Relaxed structures from a DFT study of the Al vacancy on fcc Al(331)

They can include metastable forms and reference structures, such as a clean host or a free molecule. Learned potentials proposed many of the starting structures, and made any amorphous part.

A slab (Al76), relaxed in r2SCAN with the first 35 atoms held:
76
Lattice="9.8868 6.1565 0 -9.8868 6.1565 0 0 0 24" pbc="T T F"
Al -4.237 4.212 6.5
Al -1.412 4.212 6.5
Al 1.412 4.212 6.5
Al 4.237 4.212 6.5
Al -2.825 10.369 6.5
Al 0 10.369 6.5
Al 2.825 10.369 6.5
Al -2.825 1.944 7.416
Al 0 1.944 7.416
Al 2.825 1.944 7.416
Al -4.237 8.101 7.416
Al -1.412 8.101 7.416
Al 1.412 8.101 7.416
Al 4.237 8.101 7.416
Al -8.474 5.833 8.333
Al -5.65 5.833 8.333
Al -2.825 5.833 8.333
Al 0 5.832 8.333
Al 2.825 5.832 8.333
Al 5.65 5.832 8.333
Al 8.474 5.832 8.333
Al -4.237 3.564 9.249
Al -1.412 3.564 9.249
Al 1.412 3.564 9.249
Al 4.237 3.564 9.249
Al -2.825 9.721 9.249
Al 0 9.721 9.249
Al 2.825 9.721 9.249
Al 0 1.296 10.166
Al -7.062 7.453 10.166
Al -4.237 7.453 10.166
Al -1.412 7.453 10.166
Al 1.412 7.453 10.166
Al 4.237 7.453 10.166
Al 7.062 7.453 10.166
Al -5.652 5.155 11.095
Al -2.814 5.164 11.088
Al 0.01 5.154 11.098
Al 2.825 5.163 11.095
Al 5.64 5.154 11.098
Al -1.423 11.32 11.089
Al 1.414 11.312 11.094
Al -4.257 2.91 12.011
Al -1.419 2.89 11.991
Al 1.413 2.889 12.014
Al 4.237 2.889 12.014
Al -2.819 9.047 11.992
Al 2.825 9.049 12.01
Al 0.019 9.067 12.011
Al -0.027 0.607 12.88
Al -7.062 6.725 12.928
Al -4.211 6.764 12.88
Al -1.381 6.772 12.874
Al 1.423 6.76 12.904
Al 4.227 6.759 12.904
Al 7.03 6.772 12.873
Al -2.801 4.52 13.881
Al 0.024 4.48 13.93
Al 2.825 4.486 13.947
Al 5.626 4.48 13.93
Al -1.435 10.677 13.881
Al -5.647 4.565 13.99
Al 1.41 10.721 13.988
Al 1.415 2.186 14.739
Al -1.446 2.283 14.693
Al -5.652 8.343 14.74
Al -2.792 8.439 14.693
Al 0.015 8.457 14.713
Al 2.825 8.461 14.734
Al 5.635 8.456 14.712
Al -4.123 6.224 15.593
Al -1.37 6.242 15.572
Al 1.422 6.24 15.61
Al 4.228 6.24 15.61
Al 7.02 6.242 15.573
Al 9.774 6.225 15.593

A slab (Al76), relaxed in r2SCAN with the first 35 atoms held:
76
Lattice="9.8868 6.1565 0 -9.8868 6.1565 0 0 0 24" pbc="T T F"
Al -4.237 4.212 6.5
Al -1.412 4.212 6.5
Al 1.412 4.212 6.5
Al 4.237 4.212 6.5
Al -2.825 10.369 6.5
Al 0 10.369 6.5
Al 2.825 10.369 6.5
Al -2.825 1.944 7.416
Al 0 1.944 7.416
Al 2.825 1.944 7.416
Al -4.237 8.101 7.416
Al -1.412 8.101 7.416
Al 1.412 8.101 7.416
Al 4.237 8.101 7.416
Al -8.474 5.833 8.333
Al -5.65 5.833 8.333
Al -2.825 5.833 8.333
Al 0 5.832 8.333
Al 2.825 5.832 8.333
Al 5.65 5.832 8.333
Al 8.474 5.832 8.333
Al -4.237 3.564 9.249
Al -1.412 3.564 9.249
Al 1.412 3.564 9.249
Al 4.237 3.564 9.249
Al -2.825 9.721 9.249
Al 0 9.721 9.249
Al 2.825 9.721 9.249
Al 0 1.296 10.166
Al -7.062 7.453 10.166
Al -4.237 7.453 10.166
Al -1.412 7.453 10.166
Al 1.412 7.453 10.166
Al 4.237 7.453 10.166
Al 7.062 7.453 10.166
Al -5.65 5.152 11.086
Al -2.83 5.166 11.114
Al -0.009 5.152 11.099
Al 2.821 5.155 11.085
Al 5.654 5.155 11.085
Al -1.404 11.309 11.099
Al 1.418 11.323 11.114
Al -4.233 2.891 12.016
Al -1.421 2.891 12.003
Al 1.406 2.884 11.997
Al 4.237 2.874 12.044
Al -2.819 9.041 11.997
Al 0.009 9.047 12.003
Al 2.821 9.048 12.016
Al -0.011 0.6 12.901
Al 1.42 6.747 12.907
Al 7.054 6.747 12.907
Al -7.052 6.788 12.905
Al -4.247 6.788 12.905
Al -1.401 6.756 12.901
Al 4.237 6.769 12.887
Al -5.649 4.511 13.914
Al -0.001 4.498 13.917
Al 2.836 4.475 13.904
Al 5.639 4.475 13.904
Al -1.41 10.655 13.917
Al -2.839 4.514 13.961
Al 1.427 10.671 13.96
Al -1.417 2.269 14.728
Al 1.399 2.256 14.707
Al -2.811 8.413 14.707
Al 0.004 8.426 14.728
Al 2.834 8.425 14.731
Al 5.641 8.425 14.731
Al -0.023 0.044 15.631
Al -1.389 6.2 15.631
Al 1.428 6.208 15.607
Al 4.237 6.2 15.589
Al 7.047 6.208 15.607
Al -7.056 6.278 15.58
Al -4.243 6.279 15.579

A slab (Al134), relaxed in r2SCAN with the first 81 atoms held:
134
Lattice="12.7116 -6.1565 0 0 12.3131 0 0 0 28" pbc="T T F"
Al 11.299 -5.184 6.5
Al 1.412 0.972 6.5
Al 4.237 0.972 6.5
Al 7.062 0.972 6.5
Al 9.887 0.972 6.5
Al 0 7.129 6.5
Al 2.825 7.129 6.5
Al 5.65 7.129 6.5
Al 8.474 7.129 6.5
Al 2.825 -1.296 7.416
Al 5.65 -1.296 7.416
Al 8.474 -1.296 7.416
Al 11.299 -1.296 7.416
Al 1.412 4.86 7.416
Al 4.237 4.86 7.416
Al 7.062 4.86 7.416
Al 9.887 4.86 7.416
Al 0 11.017 7.416
Al 9.887 -3.564 8.333
Al 0 2.592 8.333
Al 2.825 2.592 8.333
Al 5.65 2.592 8.333
Al 8.474 2.592 8.333
Al 11.299 2.592 8.333
Al 1.412 8.749 8.333
Al 4.237 8.749 8.333
Al 7.062 8.749 8.333
Al 1.412 0.324 9.249
Al 4.237 0.324 9.249
Al 7.062 0.324 9.249
Al 9.887 0.324 9.249
Al 0 6.481 9.249
Al 2.825 6.481 9.249
Al 5.65 6.481 9.249
Al 8.474 6.481 9.249
Al 11.299 6.481 9.249
Al 5.65 -1.944 10.166
Al 8.474 -1.944 10.166
Al 11.299 -1.944 10.166
Al 1.412 4.212 10.166
Al 4.237 4.212 10.166
Al 7.062 4.212 10.166
Al 9.887 4.212 10.166
Al 0 10.369 10.166
Al 2.825 10.369 10.166
Al 9.887 -4.212 11.082
Al 0 1.944 11.082
Al 2.825 1.944 11.082
Al 5.65 1.944 11.082
Al 8.474 1.944 11.082
Al 11.299 1.944 11.082
Al 1.412 8.101 11.082
Al 4.237 8.101 11.082
Al 7.062 8.101 11.082
Al 1.412 -0.324 11.999
Al 4.237 -0.324 11.999
Al 7.062 -0.324 11.999
Al 9.887 -0.324 11.999
Al 0 5.832 11.999
Al 2.825 5.833 11.999
Al 5.65 5.832 11.999
Al 8.474 5.833 11.999
Al 11.299 5.833 11.999
Al 5.65 -2.592 12.915
Al 8.474 -2.592 12.915
Al 11.299 -2.592 12.915
Al 1.412 3.564 12.915
Al 4.237 3.564 12.915
Al 7.062 3.564 12.915
Al 9.887 3.564 12.915
Al 0 9.721 12.915
Al 2.825 9.721 12.915
Al 0 1.296 13.832
Al 2.825 1.296 13.832
Al 5.65 1.296 13.832
Al 8.474 1.296 13.832
Al 11.299 1.296 13.832
Al 1.412 7.453 13.832
Al 4.237 7.453 13.832
Al 7.062 7.453 13.832
Al 9.887 7.453 13.832
Al 4.242 -0.975 14.771
Al 7.071 -0.974 14.77
Al 9.898 -0.98 14.788
Al 0 5.184 14.78
Al 2.814 5.176 14.788
Al 5.641 5.182 14.77
Al 8.469 5.181 14.771
Al 11.302 5.186 14.781
Al 1.41 11.343 14.781
Al 7.074 2.933 15.649
Al 5.638 9.09 15.649
Al 8.47 -3.221 15.653
Al 11.306 -3.232 15.677
Al 1.406 2.925 15.677
Al 4.242 2.936 15.653
Al 9.909 2.946 15.679
Al 0 9.088 15.673
Al 2.803 9.103 15.679
Al 2.837 0.671 16.535
Al 5.674 0.667 16.52
Al 8.5 0.664 16.539
Al 11.307 0.655 16.545
Al 1.404 6.812 16.545
Al 4.212 6.821 16.539
Al 7.038 6.824 16.52
Al 9.874 6.827 16.535
Al 0 0.642 16.596
Al 4.253 -1.599 17.521
Al 7.071 -1.598 17.531
Al 5.641 4.558 17.531
Al 8.459 4.557 17.521
Al 9.913 -1.643 17.572
Al 0 4.523 17.573
Al 2.799 4.514 17.572
Al 11.309 4.604 17.622
Al 1.403 10.761 17.621
Al 8.442 -3.815 18.345
Al 4.27 2.342 18.345
Al 11.315 -3.92 18.416
Al 1.397 2.236 18.416
Al 7.08 2.342 18.355
Al 9.896 2.349 18.381
Al 0 8.507 18.374
Al 2.816 8.505 18.381
Al 5.633 8.499 18.355
Al 2.934 0.132 19.231
Al 5.692 0.129 19.215
Al 8.494 0.122 19.234
Al 11.308 0.128 19.241
Al 1.403 6.285 19.241
Al 4.218 6.278 19.234
Al 7.02 6.286 19.215
Al 9.778 6.289 19.232

A slab (Al134), relaxed in r2SCAN with the first 81 atoms held:
134
Lattice="12.7116 -6.1565 0 0 12.3131 0 0 0 28" pbc="T T F"
Al 11.299 -5.184 6.5
Al 1.412 0.972 6.5
Al 4.237 0.972 6.5
Al 7.062 0.972 6.5
Al 9.887 0.972 6.5
Al 0 7.129 6.5
Al 2.825 7.129 6.5
Al 5.65 7.129 6.5
Al 8.474 7.129 6.5
Al 2.825 -1.296 7.416
Al 5.65 -1.296 7.416
Al 8.474 -1.296 7.416
Al 11.299 -1.296 7.416
Al 1.412 4.86 7.416
Al 4.237 4.86 7.416
Al 7.062 4.86 7.416
Al 9.887 4.86 7.416
Al 0 11.017 7.416
Al 9.887 -3.564 8.333
Al 0 2.592 8.333
Al 2.825 2.592 8.333
Al 5.65 2.592 8.333
Al 8.474 2.592 8.333
Al 11.299 2.592 8.333
Al 1.412 8.749 8.333
Al 4.237 8.749 8.333
Al 7.062 8.749 8.333
Al 1.412 0.324 9.249
Al 4.237 0.324 9.249
Al 7.062 0.324 9.249
Al 9.887 0.324 9.249
Al 0 6.481 9.249
Al 2.825 6.481 9.249
Al 5.65 6.481 9.249
Al 8.474 6.481 9.249
Al 11.299 6.481 9.249
Al 5.65 -1.944 10.166
Al 8.474 -1.944 10.166
Al 11.299 -1.944 10.166
Al 1.412 4.212 10.166
Al 4.237 4.212 10.166
Al 7.062 4.212 10.166
Al 9.887 4.212 10.166
Al 0 10.369 10.166
Al 2.825 10.369 10.166
Al 9.887 -4.212 11.082
Al 0 1.944 11.082
Al 2.825 1.944 11.082
Al 5.65 1.944 11.082
Al 8.474 1.944 11.082
Al 11.299 1.944 11.082
Al 1.412 8.101 11.082
Al 4.237 8.101 11.082
Al 7.062 8.101 11.082
Al 1.412 -0.324 11.999
Al 4.237 -0.324 11.999
Al 7.062 -0.324 11.999
Al 9.887 -0.324 11.999
Al 0 5.832 11.999
Al 2.825 5.833 11.999
Al 5.65 5.832 11.999
Al 8.474 5.833 11.999
Al 11.299 5.833 11.999
Al 5.65 -2.592 12.915
Al 8.474 -2.592 12.915
Al 11.299 -2.592 12.915
Al 1.412 3.564 12.915
Al 4.237 3.564 12.915
Al 7.062 3.564 12.915
Al 9.887 3.564 12.915
Al 0 9.721 12.915
Al 2.825 9.721 12.915
Al 0 1.296 13.832
Al 2.825 1.296 13.832
Al 5.65 1.296 13.832
Al 8.474 1.296 13.832
Al 11.299 1.296 13.832
Al 1.412 7.453 13.832
Al 4.237 7.453 13.832
Al 7.062 7.453 13.832
Al 9.887 7.453 13.832
Al 4.227 -0.971 14.793
Al 7.06 -0.981 14.783
Al 9.889 -0.977 14.776
Al 0.003 5.186 14.77
Al 2.822 5.186 14.77
Al 5.647 5.179 14.776
Al 8.477 5.176 14.783
Al 11.309 5.186 14.793
Al 1.412 11.33 14.773
Al 8.465 -3.228 15.657
Al 11.291 -3.221 15.652
Al 1.413 2.937 15.7
Al 4.245 2.936 15.652
Al 7.071 2.928 15.657
Al 9.899 2.933 15.671
Al 12.709 2.931 15.672
Al 2.827 9.088 15.673
Al 5.638 9.09 15.671
Al 0.013 0.688 16.541
Al 2.811 0.688 16.542
Al 5.653 0.662 16.543
Al 8.478 0.662 16.543
Al 1.412 6.83 16.532
Al 7.058 6.819 16.543
Al 9.883 6.819 16.543
Al 11.315 0.644 16.552
Al 4.221 6.801 16.552
Al 7.06 -1.617 17.549
Al 9.884 -1.611 17.548
Al 0.022 4.508 17.545
Al 2.803 4.508 17.545
Al 5.652 4.546 17.548
Al 8.477 4.539 17.549
Al 1.412 10.713 17.54
Al 4.216 -1.598 17.585
Al 11.32 4.558 17.585
Al 8.477 -3.829 18.372
Al 11.299 -3.833 18.355
Al 4.237 2.324 18.354
Al 7.059 2.328 18.372
Al 9.904 2.325 18.379
Al 0.009 8.478 18.378
Al 2.815 8.479 18.379
Al 5.633 8.482 18.379
Al 5.669 0.1 19.25
Al 8.484 0.113 19.239
Al 11.314 0.097 19.245
Al 0.021 0.197 19.199
Al 2.805 0.198 19.2
Al 1.412 6.25 19.234
Al 4.222 6.253 19.246
Al 7.052 6.27 19.239
Al 9.867 6.256 19.25

A slab (Al134), relaxed in r2SCAN with the first 81 atoms held:
134
Lattice="12.7116 -6.1565 0 0 12.3131 0 0 0 28" pbc="T T F"
Al 11.299 -5.184 6.5
Al 1.412 0.972 6.5
Al 4.237 0.972 6.5
Al 7.062 0.972 6.5
Al 9.887 0.972 6.5
Al 0 7.129 6.5
Al 2.825 7.129 6.5
Al 5.65 7.129 6.5
Al 8.474 7.129 6.5
Al 2.825 -1.296 7.416
Al 5.65 -1.296 7.416
Al 8.474 -1.296 7.416
Al 11.299 -1.296 7.416
Al 1.412 4.86 7.416
Al 4.237 4.86 7.416
Al 7.062 4.86 7.416
Al 9.887 4.86 7.416
Al 0 11.017 7.416
Al 9.887 -3.564 8.333
Al 0 2.592 8.333
Al 2.825 2.592 8.333
Al 5.65 2.592 8.333
Al 8.474 2.592 8.333
Al 11.299 2.592 8.333
Al 1.412 8.749 8.333
Al 4.237 8.749 8.333
Al 7.062 8.749 8.333
Al 1.412 0.324 9.249
Al 4.237 0.324 9.249
Al 7.062 0.324 9.249
Al 9.887 0.324 9.249
Al 0 6.481 9.249
Al 2.825 6.481 9.249
Al 5.65 6.481 9.249
Al 8.474 6.481 9.249
Al 11.299 6.481 9.249
Al 5.65 -1.944 10.166
Al 8.474 -1.944 10.166
Al 11.299 -1.944 10.166
Al 1.412 4.212 10.166
Al 4.237 4.212 10.166
Al 7.062 4.212 10.166
Al 9.887 4.212 10.166
Al 0 10.369 10.166
Al 2.825 10.369 10.166
Al 9.887 -4.212 11.082
Al 0 1.944 11.082
Al 2.825 1.944 11.082
Al 5.65 1.944 11.082
Al 8.474 1.944 11.082
Al 11.299 1.944 11.082
Al 1.412 8.101 11.082
Al 4.237 8.101 11.082
Al 7.062 8.101 11.082
Al 1.412 -0.324 11.999
Al 4.237 -0.324 11.999
Al 7.062 -0.324 11.999
Al 9.887 -0.324 11.999
Al 0 5.832 11.999
Al 2.825 5.833 11.999
Al 5.65 5.832 11.999
Al 8.474 5.833 11.999
Al 11.299 5.833 11.999
Al 5.65 -2.592 12.915
Al 8.474 -2.592 12.915
Al 11.299 -2.592 12.915
Al 1.412 3.564 12.915
Al 4.237 3.564 12.915
Al 7.062 3.564 12.915
Al 9.887 3.564 12.915
Al 0 9.721 12.915
Al 2.825 9.721 12.915
Al 0 1.296 13.832
Al 2.825 1.296 13.832
Al 5.65 1.296 13.832
Al 8.474 1.296 13.832
Al 11.299 1.296 13.832
Al 1.412 7.453 13.832
Al 4.237 7.453 13.832
Al 7.062 7.453 13.832
Al 9.887 7.453 13.832
Al 2.825 5.202 14.694
Al 5.661 5.183 14.747
Al 4.22 -0.974 14.806
Al 7.052 -0.975 14.781
Al 9.889 -0.977 14.778
Al 0.007 5.184 14.784
Al 8.491 5.178 14.772
Al 11.317 5.183 14.803
Al 1.411 11.337 14.779
Al 4.25 2.929 15.641
Al 7.069 2.928 15.636
Al 8.481 -3.221 15.654
Al 11.324 -3.195 15.684
Al 1.396 2.929 15.669
Al 9.896 2.928 15.656
Al 12.705 2.927 15.678
Al 2.82 9.089 15.675
Al 5.649 9.101 15.668
Al 5.632 0.669 16.548
Al 8.461 0.656 16.527
Al 1.4 6.827 16.547
Al 4.253 6.834 16.526
Al 7.081 6.828 16.519
Al 9.907 6.825 16.539
Al 11.319 0.627 16.56
Al 0.019 0.683 16.553
Al 2.812 0.698 16.557
Al 2.863 4.604 17.288
Al 8.48 4.547 17.531
Al 5.683 4.562 17.481
Al 4.192 -1.64 17.621
Al 7.045 -1.619 17.563
Al 9.905 -1.607 17.553
Al 11.337 4.52 17.609
Al 1.411 10.696 17.564
Al 0.154 4.543 17.818
Al 7.013 2.342 18.347
Al 9.863 2.328 18.34
Al 8.476 -3.83 18.361
Al 11.316 -3.828 18.371
Al 4.145 2.446 18.437
Al 0.019 8.384 18.416
Al 2.797 8.375 18.399
Al 5.617 8.443 18.387
Al 5.61 0.143 19.236
Al 8.426 0.134 19.217
Al 0.007 0.186 19.209
Al 2.771 0.227 19.208
Al 7.047 6.258 19.207
Al 9.869 6.259 19.241
Al 11.2 0.13 19.261
Al 4.189 6.1 19.258
Al 2.263 4.106 19.765
